Relaxed surfaces of CdAlSbS (R3m)

Miller indices refer to the conventional cell with roughly a = 4.2 Å, c = 20.4 Å. A slab's termination, or an adsorbate's site, needn't be the most stable one. Unless it was free, the lattice is the bulk crystal's, which may come from another functional.

A (11-20) slab (7 Al, 7 Cd, 7 S and 7 Sb atoms), relaxed in r2SCAN+rVV10:
28
Lattice="7.2836 0 0 -2.4972 6.952 0 0 0 27.1744" pbc="T T F"
Sb 2.801 0.85 6.772
S 4.758 4.37 7.306
Al 2.863 3.292 7.664
Cd -2.074 6.869 7.788
Al 3.811 0.189 9.15
Sb 1.26 4.495 9.317
S 5.98 0.897 9.42
Cd 5.988 3.485 9.369
Sb 2.574 0.967 11.39
Cd 7.256 0.034 11.528
Al 2.546 3.605 11.457
S 4.699 4.373 11.486
Al 3.798 0.134 13.587
S 5.954 0.905 13.587
Cd 5.963 3.518 13.587
Sb 1.271 4.455 13.587
Cd 7.256 0.034 15.646
Al 2.546 3.605 15.718
S 4.699 4.373 15.688
Sb 2.574 0.967 15.784
S 5.98 0.897 17.755
Cd 5.988 3.485 17.805
Sb 1.26 4.495 17.857
Al 3.811 0.189 18.024
Cd -2.074 6.869 19.386
Al 2.863 3.292 19.511
S 4.758 4.37 19.869
Sb 2.801 0.85 20.403

A (01-18) slab (7 Al, 7 Cd, 7 S and 7 Sb atoms), relaxed in r2SCAN+rVV10 with the first 12 atoms held:
28
Lattice="4.2648 0 0 0 11.9997 0 0 0 27.2718" pbc="T T F"
S 0 1.266 11.41
Cd 2.132 2.791 11.445
Sb 0 7.4 11.601
Al 2.132 8.928 11.642
S 2.132 10.235 13.52
Cd 0 11.759 13.555
Sb 2.132 4.368 13.711
Al 0 5.897 13.752
S 0 7.203 15.629
Cd 2.132 8.728 15.665
Sb 0 1.337 15.821
Al 2.132 2.865 15.862
Sb 0 1.355 7.109
S 0 7.093 7.113
Cd 2.132 8.293 7.716
Al 2.132 2.612 7.901
Cd 0 5.861 9.281
Al 0 0.006 9.443
S 2.132 4.305 9.355
Sb 2.132 10.444 9.475
S 2.132 4.268 17.678
Cd 0 5.846 17.863
Sb 2.132 10.253 18.004
Al 0 11.81 18.012
Cd 2.132 2.342 19.265
Al 2.132 8.199 19.651
S 0 1.177 19.862
Sb 0 6.9 20.436

A (01-15) slab (6 Al, 6 Cd, 6 S and 6 Sb atoms), relaxed in r2SCAN+rVV10 with the first 10 atoms held:
24
Lattice="4.2648 0 0 2.1324 9.2131 0 0 0 29.6482" pbc="T T F"
S 2.132 7.078 11.466
Al 4.265 2.909 12.686
Sb 2.132 1.412 12.996
Cd 2.132 6.103 13.899
S 4.265 4.611 14.214
Al 2.132 0.441 15.434
Sb 2.132 8.157 15.744
Cd 4.265 3.635 16.647
S 2.132 2.143 16.962
Al 2.132 7.187 18.182
Sb 2.132 6.109 7.166
Al 4.265 7.455 7.749
S 2.132 0.242 8.752
Cd 4.265 1.634 9.002
Al 2.132 5.489 9.791
Sb 4.265 4.015 10.276
Cd 4.265 8.503 11.312
Sb 4.265 5.648 18.548
Cd 2.132 1.413 19.57
S 2.132 8.991 19.574
Al 4.265 4.623 21.059
Cd 2.132 7.451 21.575
Sb 2.132 3.104 21.717
S 4.265 6.5 22.418
